Relaxed structures: C2/c Ta2O5(100) on Fm-3m HfO2(110)

2 cells of Ta2O5(100) on 3 of HfO2(110), with [010] along [001]; the film is strained by +4.1% and −3.0% in the plane and −0.2% along its normal. The learned potential PET-MAD placed the film on the substrate, for up to three pairs of terminations. DFT then relaxed up to 6 Å on each side of the interface, with the rest of the substrate held and the rest of the film rigid, and the same atoms of each slab alone.

The strained slab of C2/c Ta2O5(100) alone (60 O and 24 Ta atoms), relaxed in r2SCAN+rVV10:
84
Lattice="0 5.0379 0 -10.6871 0 0 0 0 30.72" pbc="T T F"
O -9.502 4.466 6.607
O -4.157 4.467 6.607
O -6.829 4.803 6.607
O -1.485 4.802 6.607
O -9.19 1.958 7.282
O -3.845 1.957 7.282
O -6.518 2.272 7.281
O -1.173 2.273 7.281
Ta -10.683 0.743 7.353
Ta -5.34 0.743 7.353
Ta -8.011 3.486 7.352
Ta -2.668 3.486 7.352
O -5.426 0.209 9.167
O -0.083 0.209 9.167
O -8.098 4.02 9.165
O -2.754 4.02 9.165
O -7.307 1.806 10.543
O -1.963 1.806 10.543
O -9.979 2.421 10.548
O -4.635 2.421 10.548
Ta -5.784 0.845 10.918
Ta -0.441 0.845 10.918
Ta -8.453 3.38 10.915
Ta -3.11 3.38 10.915
O -6.685 4.258 11.695
O -1.342 4.258 11.695
O -9.353 5.01 11.692
O -4.01 5.01 11.692
O -5.673 1.746 12.84
O -0.329 1.746 12.84
O -8.337 2.483 12.834
O -2.994 2.483 12.834
Ta -9.241 0.854 13.617
Ta -3.898 0.854 13.617
Ta -6.58 3.351 13.623
Ta -1.236 3.351 13.623
O -10.414 4.345 13.999
O -5.07 4.345 13.999
O -7.737 4.925 14.006
O -2.393 4.925 14.006
O -9.599 1.554 15.362
O -4.255 1.554 15.362
O -6.964 2.677 15.364
O -1.621 2.677 15.364
O -8.835 4.344 16.718
O -3.492 4.344 16.718
O -6.161 4.93 16.726
O -0.817 4.93 16.726
Ta -9.991 0.88 17.099
Ta -4.647 0.88 17.099
Ta -7.331 3.379 17.104
Ta -1.987 3.379 17.104
O -8.232 1.751 17.889
O -2.889 1.751 17.889
O -5.553 2.488 17.885
O -0.209 2.488 17.885
O -7.21 4.265 19.026
O -1.866 4.265 19.026
O -9.874 5.002 19.02
O -4.53 5.002 19.02
Ta -8.102 0.853 19.804
Ta -2.759 0.853 19.804
Ta -5.428 3.382 19.8
Ta -0.085 3.382 19.8
O -6.58 1.806 20.18
O -1.237 1.806 20.18
O -9.254 2.427 20.189
O -3.91 2.427 20.189
O -5.807 4.017 21.548
O -0.463 4.017 21.548
O -8.479 0.22 21.552
O -3.136 0.22 21.552
Ta -8.558 0.753 23.366
Ta -3.214 0.753 23.366
Ta -5.887 3.487 23.364
Ta -0.543 3.487 23.364
O -10.067 1.962 23.471
O -4.724 1.962 23.471
O -7.395 2.283 23.47
O -2.052 2.283 23.47
O -9.759 4.482 24.114
O -4.415 4.482 24.114
O -7.085 4.802 24.115
O -1.741 4.802 24.115
